Relaxed structures: R3m CsGeI3(11-20) on Pm-3m BaSnO3(100)

2 cells of CsGeI3(11-20) on 6 of BaSnO3(100), with [1-10-1] along [011]; the film is strained by +3.2% and −2.4% in the plane and −0.5% along its normal. The learned potential PET-MAD placed the film on the substrate, for up to three pairs of terminations. DFT then relaxed up to 6 Å on each side of the interface, with the rest of the substrate held and the rest of the film rigid, and the same atoms of each slab alone.

The interface (30 Ba, 12 Cs, 12 Ge, 36 I, 90 O and 30 Sn atoms), relaxed in r2SCAN+rVV10:
210
Lattice="4.1233 4.1233 0 -12.3698 12.3698 0 0 0 60.48" pbc="T T F"
O 2.059 2.06 7.514
O -2.065 6.183 7.514
O 2.059 6.183 7.514
O -6.188 10.307 7.514
O -2.065 10.307 7.514
O -6.188 14.43 7.514
Ba -4.122 4.122 7.638
Ba 0.001 4.122 7.638
Ba -8.245 8.245 7.638
Ba -4.122 8.245 7.638
Ba -12.368 12.369 7.638
Ba -8.245 12.369 7.638
O 0 2.06 9.574
Sn 2.061 2.059 9.553
O -2.061 4.122 9.574
O 2.062 4.122 9.574
O -4.123 6.183 9.574
Sn -2.063 6.183 9.553
O 0 6.183 9.574
Sn 2.061 6.183 9.553
O -6.184 8.245 9.574
O -2.061 8.245 9.574
O -8.246 10.306 9.574
Sn -6.186 10.306 9.553
O -4.123 10.306 9.574
Sn -2.063 10.306 9.553
O -10.308 12.368 9.574
O -6.184 12.368 9.574
O -8.246 14.43 9.574
Sn -6.186 14.429 9.553
O -2.063 2.062 11.623
O 2.061 2.062 11.623
O -6.186 6.185 11.623
O -2.063 6.185 11.623
O -10.309 10.309 11.623
O -6.186 10.309 11.623
Ba -0.003 4.12 11.652
Ba 4.121 4.12 11.652
Ba -4.126 8.244 11.652
Ba -0.002 8.244 11.652
Ba -8.249 12.367 11.652
Ba -4.126 12.367 11.652
Sn -2.062 2.062 13.687
O 0 2.062 13.687
Sn 2.062 2.062 13.687
O -2.062 4.123 13.687
O 2.062 4.123 13.687
Sn -6.185 6.185 13.687
O -4.123 6.185 13.687
Sn -2.062 6.185 13.687
O 0 6.185 13.687
O -6.185 8.246 13.687
O -2.062 8.246 13.687
Sn -10.308 10.308 13.687
O -8.246 10.308 13.687
Sn -6.185 10.308 13.687
O -4.123 10.308 13.687
O -10.308 12.37 13.687
O -6.185 12.37 13.687
O -8.246 14.431 13.687
Ba 0 0 15.748
O -2.062 2.062 15.748
O 2.062 2.062 15.748
Ba -4.123 4.123 15.748
Ba 0 4.123 15.748
O -6.185 6.185 15.748
O -2.062 6.185 15.748
Ba -8.246 8.246 15.748
Ba -4.123 8.246 15.748
O -10.308 10.308 15.748
O -6.185 10.308 15.748
Ba -8.246 12.37 15.748
Sn -2.062 2.062 17.81
O 0 2.062 17.81
Sn 2.062 2.062 17.81
O -2.062 4.123 17.81
O 2.062 4.123 17.81
Sn -6.185 6.185 17.81
O -4.123 6.185 17.81
Sn -2.062 6.185 17.81
O 0 6.185 17.81
O -6.185 8.246 17.81
O -2.062 8.246 17.81
Sn -10.308 10.308 17.81
O -8.246 10.308 17.81
Sn -6.185 10.308 17.81
O -4.123 10.308 17.81
O -10.308 12.37 17.81
O -6.185 12.37 17.81
O -8.246 14.431 17.81
Ba 0 0 19.872
O -2.062 2.062 19.872
O 2.062 2.062 19.872
Ba -4.123 4.123 19.872
Ba 0 4.123 19.872
O -6.185 6.185 19.872
O -2.062 6.185 19.872
Ba -8.246 8.246 19.872
Ba -4.123 8.246 19.872
O -10.308 10.308 19.872
O -6.185 10.308 19.872
Ba -8.246 12.37 19.872
Sn -2.064 2.063 21.934
O -0.003 2.065 21.928
Sn 2.06 2.062 21.916
O 2.057 4.126 21.928
O -4.128 6.19 21.936
Sn -2.067 6.189 21.942
O -6.182 8.24 21.938
O -2.068 8.25 21.935
Sn -10.312 10.312 21.919
O -8.243 10.299 21.941
Sn -6.181 10.304 21.922
O -4.118 10.305 21.936
Sn -2.059 10.304 21.924
O -10.305 12.369 21.903
O -6.177 12.365 21.94
O -8.246 14.429 21.904
O -2.073 4.13 21.953
O -0.008 6.195 21.953
O -2.061 2.061 23.993
Ba -0.003 4.125 24.046
Ba 4.116 4.13 24.023
O -2.121 6.244 24.023
Ba -4.119 8.24 24.042
O -6.147 10.271 23.979
O -2.057 10.298 24.005
Ba -8.259 12.381 24.001
Ba -4.13 12.375 24.012
O -10.277 14.397 23.958
O -6.207 14.449 23.969
Ba 0.011 8.234 24.057
O -8.256 10.316 25.924
O -6.193 12.378 25.928
O 0.024 2.058 25.977
O -2.079 4.13 25.982
O 2.066 4.098 25.968
O -0.01 6.2 25.984
Sn 2.066 6.179 26.026
Sn -6.217 10.338 25.983
Sn -2.065 10.308 26.009
O -10.309 12.364 26.026
Sn -10.301 14.423 25.973
O -8.243 14.43 26.03
Sn -6.194 14.439 25.989
Sn -2.051 6.171 26.063
O -6.156 8.257 26.098
O -4.136 10.276 26.1
O -4.14 6.223 26.178
O -2.105 8.261 26.187
Cs -4.362 8.499 28.787
I 2.26 5.945 28.9
I -8.274 8.274 28.861
I -1.778 5.844 29.422
Ge 0.43 7.762 29.859
I -8.288 12.347 29.983
Ge -5.811 14.023 30.179
Cs 1.337 2.746 30.566
I -1.693 9.935 32.115
I 1.161 6.956 32.331
I -7.843 16.055 32.288
I -5.045 13.162 32.601
Ge -0.858 0.943 34.312
I 0.821 3.142 34.312
Cs -2.197 6.199 34.311
Ge -7.043 7.128 34.312
I -5.364 9.326 34.312
Cs -8.382 12.384 34.311
I -1.721 9.807 36.344
I -7.906 15.992 36.344
I 1.365 6.713 36.422
I -4.82 12.898 36.422
Cs 0.896 3.107 38.458
Ge -3.951 4.036 38.459
I -2.271 6.234 38.459
Cs -5.289 9.291 38.458
Ge -10.136 10.221 38.459
I -8.456 12.419 38.459
I 1.372 6.715 40.491
I -4.813 12.9 40.491
I -1.727 9.806 40.569
I -7.912 15.991 40.569
Ge -0.858 0.943 42.606
I 0.821 3.142 42.606
Cs -2.197 6.199 42.605
Ge -7.043 7.128 42.606
I -5.364 9.326 42.606
Cs -8.382 12.384 42.605
I -1.721 9.807 44.638
I -7.906 15.992 44.638
I 1.365 6.713 44.716
I -4.82 12.898 44.716
Cs 0.896 3.107 46.752
Ge -3.951 4.036 46.753
I -2.271 6.234 46.753
Cs -5.289 9.291 46.752
Ge -10.136 10.221 46.753
I -8.456 12.419 46.753
I -1.813 9.939 48.745
I -7.998 16.124 48.745
I 1.355 6.831 48.886
I -4.83 13.016 48.886
Cs -2.244 6.331 50.59
Cs -8.429 12.516 50.59
Ge -0.639 0.68 51.134
I 0.89 3.041 51.068
Ge -6.824 6.864 51.134
I -5.294 9.226 51.068
I -5.292 5.308 52.75
I -11.477 11.493 52.75

The strained slab of R3m CsGeI3(11-20) alone (12 Cs, 12 Ge and 36 I atoms), relaxed in r2SCAN+rVV10:
60
Lattice="4.1233 4.1233 0 -12.3698 12.3698 0 0 0 38.4" pbc="T T F"
I 1.683 6.323 7
I -4.375 12.604 7.004
Ge 0.156 7.834 8.638
Ge -5.897 14.13 8.63
I -2.173 6.235 8.699
I -8.407 12.337 8.69
Cs 0.684 3.245 9.142
Cs -5.417 9.492 9.144
I -1.783 9.991 10.877
I -8.008 16.14 10.874
I 1.18 6.882 10.996
I -4.987 13.085 10.995
Ge -0.933 0.985 12.987
I 0.747 3.184 12.988
Cs -2.271 6.241 12.986
Ge -7.118 7.17 12.987
I -5.438 9.368 12.988
Cs -8.456 12.426 12.986
I -1.795 9.849 15.02
I -7.98 16.034 15.02
I 1.29 6.755 15.098
I -4.894 12.94 15.098
Cs 0.821 3.149 17.133
Ge -4.026 4.078 17.134
I -2.346 6.276 17.135
Cs -5.364 9.334 17.133
Ge -10.21 10.263 17.134
I -8.531 12.461 17.135
I 1.297 6.757 19.167
I -1.802 9.848 19.245
I -4.888 12.942 19.167
I -7.987 16.033 19.245
Ge -0.933 0.985 21.282
I 0.747 3.184 21.282
Cs -2.271 6.241 21.28
Ge -7.118 7.17 21.282
I -5.438 9.368 21.282
Cs -8.456 12.426 21.28
I -1.795 9.849 23.314
I -7.98 16.034 23.314
I 1.29 6.755 23.392
I -4.894 12.94 23.392
Cs 0.821 3.149 25.428
Ge -4.026 4.078 25.429
I -2.346 6.276 25.429
Cs -5.364 9.334 25.428
Ge -10.21 10.263 25.429
I -8.531 12.461 25.429
I -1.888 9.981 27.421
I -8.073 16.166 27.421
I 1.28 6.873 27.562
I -4.905 13.058 27.562
Cs -2.319 6.373 29.266
Cs -8.504 12.558 29.266
I 0.816 3.083 29.744
I -5.369 9.268 29.744
Ge -0.714 0.722 29.81
Ge -6.899 6.907 29.81
I -1.244 9.473 31.425
I -7.429 15.658 31.425

The interface (30 Ba, 12 Cs, 12 Ge, 36 I, 90 O and 30 Sn atoms), relaxed in r2SCAN+rVV10:
210
Lattice="4.1233 4.1233 0 -12.3698 12.3698 0 0 0 60.48" pbc="T T F"
O -0.001 2.059 7.379
Sn 2.06 2.06 7.397
O -2.059 4.122 7.379
O 2.064 4.122 7.379
O -4.124 6.182 7.379
Sn -2.063 6.184 7.397
O -0.001 6.182 7.379
Sn 2.06 6.184 7.397
O -6.182 8.245 7.379
O -2.059 8.245 7.379
O -8.248 10.306 7.379
Sn -6.187 10.307 7.397
O -4.124 10.306 7.379
Sn -2.063 10.307 7.397
O -10.306 12.368 7.379
O -6.182 12.368 7.379
O -8.248 14.429 7.379
Sn -6.187 14.43 7.397
O 2.062 2.061 9.423
Ba -0.002 4.12 9.37
Ba 4.122 4.12 9.37
O -2.062 6.184 9.423
O 2.062 6.184 9.423
Ba -4.125 8.243 9.37
Ba -0.002 8.243 9.37
O -6.185 10.307 9.423
O -2.062 10.307 9.423
Ba -8.248 12.366 9.37
Ba -4.125 12.366 9.37
O -6.185 14.43 9.423
O 0.001 2.061 11.479
Sn 2.062 2.06 11.485
O -2.059 4.122 11.48
O 2.064 4.122 11.48
O -4.122 6.184 11.479
Sn -2.061 6.183 11.485
O 0.001 6.184 11.479
Sn 2.062 6.183 11.485
O -6.183 8.245 11.48
O -2.059 8.245 11.48
O -8.246 10.308 11.479
Sn -6.184 10.306 11.485
O -4.123 10.308 11.479
Sn -2.061 10.306 11.485
O -10.306 12.368 11.48
O -6.183 12.368 11.48
O -8.246 14.431 11.479
Sn -6.184 14.43 11.485
Ba 0 0 13.54
O -2.062 2.062 13.54
O 2.062 2.062 13.54
Ba -4.123 4.123 13.54
Ba 0 4.123 13.54
O -6.185 6.185 13.54
O -2.062 6.185 13.54
Ba -8.246 8.246 13.54
Ba -4.123 8.246 13.54
O -10.308 10.308 13.54
O -6.185 10.308 13.54
Ba -8.246 12.37 13.54
Sn -2.062 2.062 15.602
O 0 2.062 15.602
Sn 2.062 2.062 15.602
O -2.062 4.123 15.602
O 2.062 4.123 15.602
Sn -6.185 6.185 15.602
O -4.123 6.185 15.602
Sn -2.062 6.185 15.602
O 0 6.185 15.602
O -6.185 8.246 15.602
O -2.062 8.246 15.602
Sn -10.308 10.308 15.602
O -8.246 10.308 15.602
Sn -6.185 10.308 15.602
O -4.123 10.308 15.602
O -10.308 12.37 15.602
O -6.185 12.37 15.602
O -8.246 14.431 15.602
Ba 0 0 17.663
O -2.062 2.062 17.663
O 2.062 2.062 17.663
Ba -4.123 4.123 17.663
Ba 0 4.123 17.663
O -6.185 6.185 17.663
O -2.062 6.185 17.663
Ba -8.246 8.246 17.663
Ba -4.123 8.246 17.663
O -10.308 10.308 17.663
O -6.185 10.308 17.663
Ba -8.246 12.37 17.663
Sn -2.062 2.062 19.725
O 0 2.062 19.725
Sn 2.062 2.062 19.725
O -2.062 4.123 19.725
O 2.062 4.123 19.725
Sn -6.185 6.185 19.725
O -4.123 6.185 19.725
Sn -2.062 6.185 19.725
O 0 6.185 19.725
O -6.185 8.246 19.725
O -2.062 8.246 19.725
Sn -10.308 10.308 19.725
O -8.246 10.308 19.725
Sn -6.185 10.308 19.725
O -4.123 10.308 19.725
O -10.308 12.37 19.725
O -6.185 12.37 19.725
O -8.246 14.431 19.725
Ba -0.002 0.002 21.765
O -2.062 2.065 21.785
O 2.055 2.064 21.781
Ba -0.001 4.123 21.761
O -6.186 6.193 21.781
O -2.061 6.179 21.784
Ba -8.246 8.247 21.762
Ba -4.125 8.249 21.765
Ba -0.001 8.247 21.765
O -10.302 10.308 21.784
O -6.189 10.309 21.786
Ba -8.246 12.371 21.765
O -0.002 2.063 23.835
O -2.062 4.122 23.844
O 2.059 4.124 23.827
O -4.128 6.184 23.826
O -0.001 6.186 23.833
O -6.186 8.25 23.836
O -2.072 8.252 23.815
O -8.245 10.309 23.845
O -4.124 10.311 23.826
O -10.306 12.376 23.826
O -6.186 12.372 23.832
O -8.251 14.443 23.814
Sn -2.062 2.062 23.865
Sn 2.059 2.064 23.859
Sn -6.186 6.188 23.859
Sn -2.068 6.187 23.858
Sn -10.31 10.316 23.858
Sn -6.184 10.309 23.865
Ba 0.002 4.131 25.745
Ba -4.133 12.367 25.746
Ba -4.111 8.243 25.78
Ba -0.034 8.245 25.771
Ba -8.245 12.405 25.771
Ba -8.242 16.482 25.781
O 2.064 2.063 25.899
O -2.07 6.218 25.885
O 2.063 6.159 25.907
O -6.155 10.309 25.907
O -2.064 10.306 25.9
O -6.218 14.44 25.885
I -2.09 4.022 28.814
I -8.131 10.35 28.814
I -2.085 8.102 29.98
I -8.106 14.469 29.954
Ge -3.658 5.773 30.154
Ge -9.902 11.899 30.153
Cs 0.98 5.147 30.783
Cs -5.123 11.413 30.784
I 0.415 1.673 32.492
I -5.753 7.876 32.492
I -2.852 4.868 32.621
I -9.053 11.037 32.621
Ge -0.811 3.023 34.583
I 0.868 5.221 34.583
Cs -2.149 8.279 34.582
Ge -6.996 9.208 34.583
I -5.317 11.406 34.583
Cs -8.334 14.463 34.582
I 0.388 1.579 36.615
I -5.797 7.764 36.615
I -2.711 4.67 36.693
I -8.896 10.854 36.693
Cs 0.943 5.186 38.729
Ge -3.904 6.115 38.73
I -2.224 8.314 38.73
Cs -5.242 11.371 38.729
Ge -10.089 12.3 38.73
I -8.409 14.498 38.73
I 0.381 1.577 40.84
I -2.704 4.671 40.762
I -5.803 7.762 40.84
I -8.889 10.856 40.762
Ge -0.811 3.023 42.877
I 0.868 5.221 42.877
Cs -2.149 8.279 42.876
Ge -6.996 9.208 42.877
I -5.317 11.406 42.877
Cs -8.334 14.463 42.876
I 0.388 1.579 44.909
I -5.797 7.764 44.909
I -2.711 4.67 44.987
I -8.896 10.854 44.987
Cs 0.943 5.186 47.023
Ge -3.904 6.115 47.024
I -2.224 8.314 47.025
Cs -5.242 11.371 47.023
Ge -10.089 12.3 47.024
I -8.409 14.498 47.025
I 0.296 1.71 49.016
I -5.889 7.895 49.016
I -2.721 4.787 49.157
I -8.906 10.972 49.157
Cs -2.197 8.41 50.861
Cs -8.382 14.595 50.861
I 0.938 5.12 51.339
I -5.247 11.305 51.339
Ge -0.592 2.759 51.405
Ge -6.777 8.944 51.405
I 0.94 1.203 53.021
I -5.245 7.388 53.021
